Relaxed structures: P21/c HfO2(11-1) on Immm Rb2PtS2(013)

2 cells of HfO2(11-1) on 2 of Rb2PtS2(013), with [1-10] along [100]; the film is strained by +2.0% and −2.2% in the plane and +0.2% along its normal. The learned potential PET-MAD placed the film on the substrate, for up to three pairs of terminations. DFT then relaxed up to 6 Å on each side of the interface, with the rest of the substrate held and the rest of the film rigid, and the same atoms of each slab alone.

The interface (48 Hf, 96 O, 16 Pt, 32 Rb and 32 S atoms), relaxed in r2SCAN+rVV10:
224
Lattice="-7.283 0 0 -1.8208 -11.943 0 0 0 56" pbc="T T F"
S -5.462 -11.893 7.069
S -1.82 -11.893 7.069
Rb -7.282 -6.775 7.371
Rb -3.64 -6.775 7.371
Pt -7.283 -10.544 7.714
Pt -3.642 -10.544 7.714
Rb -5.455 -2.407 7.825
Rb -1.814 -2.407 7.825
S -5.462 -9.168 8.345
S -1.821 -9.168 8.345
S -5.464 -5.269 9.68
S -1.823 -5.269 9.68
Rb -5.459 -11.767 10.407
Rb -1.817 -11.767 10.407
Pt -7.286 -3.942 10.433
Pt -3.644 -3.942 10.433
Rb -7.281 -7.984 10.82
Rb -3.639 -7.984 10.82
S -5.464 -2.602 11.173
S -1.823 -2.602 11.173
S -7.283 -10.627 12.909
S -3.642 -10.627 12.909
Rb -5.462 -5.152 13.311
Rb -1.821 -5.152 13.311
Pt -5.462 -9.234 13.535
Pt -1.821 -9.234 13.535
Rb -7.283 -1.373 13.759
Rb -3.642 -1.373 13.759
S -7.283 -7.841 14.161
S -3.641 -7.841 14.161
S -7.283 -4.003 15.886
S -3.641 -4.003 15.886
Rb -7.283 -10.471 16.288
Rb -3.641 -10.471 16.288
Pt -5.462 -2.61 16.512
Pt -1.821 -2.61 16.512
Rb -5.462 -6.692 16.736
Rb -1.821 -6.692 16.736
S -7.283 -1.217 17.138
S -3.642 -1.217 17.138
S -5.462 -9.322 18.863
S -1.821 -9.322 18.863
Rb -7.283 -3.847 19.265
Rb -3.641 -3.847 19.265
Pt -7.283 -7.929 19.489
Pt -3.642 -7.929 19.489
Rb -5.462 -0.068 19.713
Rb -1.821 -0.068 19.713
S -5.462 -6.536 20.115
S -1.821 -6.536 20.115
S -5.462 -2.697 21.84
S -1.821 -2.697 21.84
Rb -5.462 -9.166 22.242
Rb -1.821 -9.166 22.242
Pt -7.283 -1.305 22.466
Pt -3.641 -1.305 22.466
Rb -7.283 -5.387 22.69
Rb -3.642 -5.387 22.69
S -7.283 -11.855 23.092
S -3.642 -11.855 23.092
S -7.303 -8.009 24.839
S -3.651 -8.016 24.855
Rb -5.442 -2.579 25.152
Rb -1.78 -2.553 25.17
Pt -5.479 -6.649 25.508
Pt -1.837 -6.643 25.515
Rb -5.461 -10.673 25.595
Rb -1.813 -10.682 25.703
S -7.294 -5.273 26.167
S -3.665 -5.287 26.177
S -3.588 -1.325 27.572
S -7.207 -1.373 27.661
Pt -1.752 -0.033 28.327
Rb -7.351 -7.969 28.361
Rb -3.739 -7.991 28.407
Pt -5.395 -0.08 28.441
Rb -5.477 -3.827 28.515
Rb -1.91 -3.849 28.479
S -5.369 -10.582 28.843
S -1.743 -10.697 29.21
O -5.999 -8.381 30.656
O -1.304 -2.548 30.729
O -7.92 -6.226 31.056
O -3.135 -8.826 31.19
O -5.85 -3.19 31.193
O -3.341 -0.328 31.237
O -2.635 -4.82 31.433
Hf -5.173 -10.079 31.458
O -7.08 -10.793 31.735
Hf -7.876 -4.107 31.68
O -4.505 -6.415 31.798
Hf -5.192 -0.971 31.823
Hf -1.768 -10.286 31.923
Hf -2.487 -6.946 31.856
O -7.188 -0.513 31.99
Hf -6.408 -7.24 32.188
Hf -4.484 -4.349 32.192
Hf -1.817 -1.259 32.175
O -8.304 -8.378 32.59
O -3.771 -2.439 32.617
O -3.602 -10.951 32.737
O -6.377 -5.096 32.88
O -5.489 -8.873 33.133
O -1.084 -3.045 33.244
O -2.313 -6.555 33.796
O -5.037 -0.636 33.812
O -8.663 -10.425 34.167
O -4.123 -4.469 34.223
O -6.771 -7.117 34.448
O -2.167 -1.109 34.382
Hf -1.369 -8.294 34.702
Hf -4.117 -2.29 34.72
O -6.055 -3.02 34.827
Hf -3.311 -11.099 34.92
O -3.305 -8.964 34.855
Hf -6.095 -5.18 34.996
Hf -5.278 -8.533 35.139
O -5.287 -10.661 35.249
Hf -0.723 -2.534 35.195
Hf -7.222 -11.338 35.416
O -0.745 -4.697 35.359
Hf -2.663 -5.374 35.464
O -4.579 -6.575 35.713
O -7.301 -0.593 35.712
O -7.213 -9.21 35.939
O -2.662 -3.214 35.947
O -1.805 -7.072 36.309
O -4.536 -1.1 36.309
O -3.051 -10.731 36.973
O -5.782 -4.759 36.973
O -4.921 -8.619 37.344
O -7.653 -2.647 37.344
O -7.552 -11.235 37.567
O -3 -5.263 37.567
Hf -4.908 -6.46 37.851
Hf -0.356 -0.488 37.851
O -6.837 -7.16 37.994
O -2.285 -1.189 37.994
Hf -6.843 -9.285 38.121
Hf -2.291 -3.314 38.121
Hf -1.522 -6.706 38.306
Hf -4.253 -0.735 38.306
O -1.528 -8.831 38.433
O -4.259 -2.859 38.433
Hf -3.456 -9.53 38.575
Hf -6.187 -3.558 38.575
O -5.367 -10.728 38.858
O -0.815 -4.756 38.858
O -3.445 -7.374 39.083
O -6.176 -1.402 39.083
O -2.585 -11.233 39.454
O -5.316 -5.261 39.454
O -6.562 -8.921 40.118
O -2.01 -2.949 40.118
O -1.15 -6.808 40.489
O -3.881 -0.837 40.489
O -3.78 -9.425 40.712
O -6.511 -3.453 40.712
Hf -5.688 -10.621 40.996
Hf -1.136 -4.649 40.996
O -7.617 -11.321 41.139
O -3.065 -5.35 41.139
Hf -3.071 -7.475 41.266
Hf -5.802 -1.503 41.266
Hf -2.302 -10.867 41.451
Hf -5.034 -4.896 41.451
O -5.039 -7.021 41.578
O -0.487 -1.049 41.578
Hf -6.967 -7.719 41.72
Hf -2.416 -1.748 41.72
O -1.595 -8.917 42.003
O -4.327 -2.946 42.003
O -4.225 -11.535 42.228
O -6.956 -5.563 42.228
O -6.096 -9.423 42.599
O -1.544 -3.451 42.599
O -2.79 -7.11 43.263
O -5.521 -1.139 43.263
O -1.93 -10.97 43.634
O -4.661 -4.998 43.634
O -7.305 -7.617 43.858
O -2.754 -1.646 43.858
Hf -1.923 -8.809 44.129
Hf -4.654 -2.837 44.129
O -3.844 -9.492 44.278
O -6.575 -3.521 44.278
Hf -3.872 -11.635 44.414
Hf -6.603 -5.664 44.414
Hf -5.801 -9.023 44.619
Hf -1.249 -3.051 44.619
O -5.84 -11.17 44.721
O -1.289 -5.198 44.721
Hf -7.778 -11.892 44.867
Hf -3.226 -5.921 44.867
O -5.139 -7.077 45.166
O -0.588 -1.106 45.166
O -7.763 -9.725 45.389
O -3.211 -3.754 45.389
O -2.265 -7.593 45.785
O -4.997 -1.621 45.785
O -3.625 -11.222 46.408
O -6.356 -5.25 46.408
O -5.527 -9.124 46.749
O -0.975 -3.153 46.749
O -8.154 -11.778 46.962
O -3.602 -5.806 46.962
Hf -7.397 -9.856 47.446
Hf -2.845 -3.884 47.446
Hf -5.487 -6.948 47.451
Hf -0.935 -0.976 47.451
O -7.395 -7.744 47.769
Hf -2.133 -7.221 47.75
O -2.843 -1.772 47.769
Hf -4.864 -1.249 47.75
Hf -3.997 -10.112 48.015
O -2.008 -9.357 48.011
Hf -6.728 -4.14 48.015
O -4.739 -3.385 48.011
O -6.063 -11.145 48.351
O -1.511 -5.173 48.351
O -3.969 -7.944 48.463
O -6.7 -1.972 48.463
O -3.216 -11.66 48.911
O -5.947 -5.689 48.911

The slab of Immm Rb2PtS2(013) alone (16 Pt, 32 Rb and 32 S atoms), relaxed in r2SCAN+rVV10:
80
Lattice="-7.283 0 0 -1.8208 -11.943 0 0 0 35.84" pbc="T T F"
S -5.462 -11.893 6.988
S -1.82 -11.893 6.988
Rb -7.282 -6.775 7.29
Rb -3.64 -6.775 7.29
Pt -7.283 -10.544 7.633
Pt -3.642 -10.544 7.633
Rb -5.455 -2.407 7.745
Rb -1.814 -2.407 7.745
S -5.462 -9.168 8.264
S -1.821 -9.168 8.264
S -5.464 -5.269 9.6
S -1.823 -5.269 9.6
Rb -5.459 -11.767 10.326
Rb -1.817 -11.767 10.326
Pt -7.286 -3.942 10.352
Pt -3.644 -3.942 10.352
Rb -7.281 -7.984 10.739
Rb -3.639 -7.984 10.739
S -5.464 -2.602 11.092
S -1.823 -2.602 11.092
S -7.283 -10.627 12.828
S -3.642 -10.627 12.828
Rb -5.462 -5.152 13.23
Rb -1.821 -5.152 13.23
Pt -5.462 -9.234 13.454
Pt -1.821 -9.234 13.454
Rb -7.283 -1.373 13.678
Rb -3.642 -1.373 13.678
S -7.283 -7.841 14.08
S -3.641 -7.841 14.08
S -7.283 -4.003 15.805
S -3.641 -4.003 15.805
Rb -7.283 -10.471 16.207
Rb -3.641 -10.471 16.207
Pt -5.462 -2.61 16.431
Pt -1.821 -2.61 16.431
Rb -5.462 -6.692 16.655
Rb -1.821 -6.692 16.655
S -7.283 -1.217 17.057
S -3.642 -1.217 17.057
S -5.462 -9.322 18.782
S -1.821 -9.322 18.782
Rb -7.283 -3.847 19.184
Rb -3.641 -3.847 19.184
Pt -7.283 -7.929 19.408
Pt -3.642 -7.929 19.408
Rb -5.462 -0.068 19.632
Rb -1.821 -0.068 19.632
S -5.462 -6.536 20.034
S -1.821 -6.536 20.034
S -5.462 -2.697 21.759
S -1.821 -2.697 21.759
Rb -5.462 -9.166 22.161
Rb -1.821 -9.166 22.161
Pt -7.283 -1.305 22.385
Pt -3.641 -1.305 22.385
Rb -7.283 -5.387 22.609
Rb -3.642 -5.387 22.609
S -7.283 -11.855 23.011
S -3.642 -11.855 23.011
S -7.284 -7.926 24.737
S -3.643 -7.926 24.737
Rb -5.463 -2.579 25.106
Rb -1.821 -2.58 25.108
Rb -5.463 -10.711 25.538
Rb -1.822 -10.712 25.538
Pt -5.464 -6.6 25.5
Pt -1.823 -6.6 25.499
S -7.286 -5.284 26.28
S -3.642 -5.284 26.28
S -7.284 -1.363 27.507
S -3.644 -1.364 27.505
Rb -7.285 -8.193 28.091
Rb -3.643 -8.192 28.092
Pt -5.463 -0.004 28.186
Pt -1.823 -0.005 28.185
Rb -5.464 -3.652 28.602
Rb -1.823 -3.64 28.615
S -5.464 -10.608 28.873
S -1.823 -10.61 28.873

The strained slab of P21/c HfO2(11-1) alone (48 Hf and 96 O atoms), relaxed in r2SCAN+rVV10:
144
Lattice="-7.283 0 0 -1.8208 -11.943 0 0 0 32" pbc="T T F"
O -5.914 -8.509 6.888
O -1.363 -2.538 6.888
O -7.902 -6.265 7.331
O -3.35 -0.294 7.331
O -3.086 -9.033 7.454
O -5.818 -3.062 7.454
O -7.133 -10.82 7.788
Hf -5.142 -10.066 7.781
O -2.581 -4.848 7.787
Hf -7.872 -4.094 7.781
Hf -2.458 -6.976 8.041
O -4.476 -6.459 8.046
Hf -5.189 -1.005 8.041
O -7.208 -0.487 8.045
Hf -1.742 -10.32 8.35
Hf -6.387 -7.264 8.338
Hf -4.473 -4.348 8.35
Hf -1.835 -1.292 8.338
O -8.279 -8.395 8.835
O -3.727 -2.423 8.835
O -3.619 -11.052 9.047
O -6.35 -5.081 9.047
O -5.541 -8.966 9.39
O -0.989 -2.994 9.39
O -2.323 -6.601 10.01
O -5.055 -0.629 10.01
O -8.665 -10.443 10.403
O -4.113 -4.472 10.403
O -6.741 -7.128 10.637
O -2.189 -1.156 10.637
Hf -1.37 -8.28 10.928
Hf -4.101 -2.309 10.928
O -3.309 -8.997 11.058
O -6.04 -3.025 11.058
Hf -3.349 -11.152 11.17
Hf -6.08 -5.18 11.17
Hf -5.273 -8.536 11.379
Hf -0.721 -2.565 11.379
O -5.296 -10.684 11.52
O -0.744 -4.713 11.52
Hf -7.221 -11.361 11.657
Hf -2.669 -5.389 11.657
O -4.571 -6.583 11.927
O -7.303 -0.611 11.926
O -7.216 -9.219 12.158
O -2.664 -3.248 12.158
O -1.807 -7.085 12.524
O -4.538 -1.114 12.524
O -3.053 -10.744 13.188
O -5.784 -4.773 13.188
O -4.923 -8.632 13.559
O -7.655 -2.661 13.559
O -7.554 -11.248 13.782
O -3.002 -5.277 13.782
Hf -4.91 -6.473 14.066
Hf -0.358 -0.502 14.066
O -6.839 -7.174 14.21
O -2.287 -1.202 14.21
Hf -6.845 -9.299 14.336
Hf -2.293 -3.327 14.336
Hf -1.525 -6.72 14.521
Hf -4.256 -0.748 14.521
O -1.53 -8.844 14.648
O -4.261 -2.873 14.648
Hf -3.458 -9.543 14.79
Hf -6.189 -3.571 14.79
O -5.369 -10.741 15.073
O -0.818 -4.769 15.073
O -3.447 -7.387 15.299
O -6.178 -1.416 15.299
O -2.587 -11.246 15.669
O -5.318 -5.275 15.669
O -6.564 -8.934 16.334
O -2.012 -2.962 16.334
O -1.152 -6.822 16.704
O -3.883 -0.85 16.704
O -3.782 -9.438 16.927
O -6.513 -3.467 16.927
Hf -5.69 -10.634 17.211
Hf -1.138 -4.663 17.211
O -7.619 -11.335 17.355
O -3.067 -5.363 17.355
Hf -3.073 -7.488 17.481
Hf -5.804 -1.517 17.481
Hf -2.304 -10.881 17.666
Hf -5.036 -4.909 17.666
O -5.041 -7.034 17.793
O -0.489 -1.062 17.793
Hf -6.97 -7.733 17.935
Hf -2.418 -1.761 17.935
O -1.598 -8.931 18.218
O -4.329 -2.959 18.218
O -4.227 -11.548 18.444
O -6.958 -5.577 18.444
O -6.098 -9.436 18.814
O -1.546 -3.464 18.814
O -2.792 -7.124 19.479
O -5.523 -1.152 19.479
O -1.932 -10.983 19.849
O -4.663 -5.011 19.849
O -7.308 -7.631 20.073
O -2.756 -1.659 20.073
Hf -1.925 -8.822 20.344
Hf -4.656 -2.851 20.344
O -3.846 -9.505 20.493
O -6.577 -3.534 20.493
Hf -3.874 -11.649 20.63
Hf -6.605 -5.677 20.63
Hf -5.803 -9.036 20.834
Hf -1.251 -3.065 20.834
O -5.843 -11.183 20.936
O -1.291 -5.212 20.936
Hf -7.78 -11.906 21.082
Hf -3.228 -5.934 21.082
O -5.142 -7.09 21.381
O -0.59 -1.119 21.381
O -7.765 -9.739 21.605
O -3.213 -3.767 21.605
O -2.267 -7.606 22
O -4.999 -1.635 22
O -3.627 -11.235 22.623
O -6.358 -5.264 22.623
O -5.529 -9.137 22.964
O -0.977 -3.166 22.964
O -8.156 -11.791 23.177
O -3.604 -5.82 23.177
Hf -7.399 -9.869 23.661
Hf -5.489 -6.961 23.667
Hf -2.847 -3.898 23.661
Hf -0.938 -0.99 23.667
O -7.397 -7.757 23.984
Hf -2.135 -7.234 23.965
O -2.845 -1.786 23.984
Hf -4.866 -1.262 23.965
Hf -3.999 -10.125 24.23
O -2.01 -9.37 24.227
Hf -6.73 -4.154 24.23
O -4.741 -3.399 24.227
O -6.065 -11.158 24.566
O -1.513 -5.187 24.566
O -3.971 -7.957 24.678
O -6.702 -1.986 24.678
O -3.218 -11.674 25.126
O -5.949 -5.702 25.126
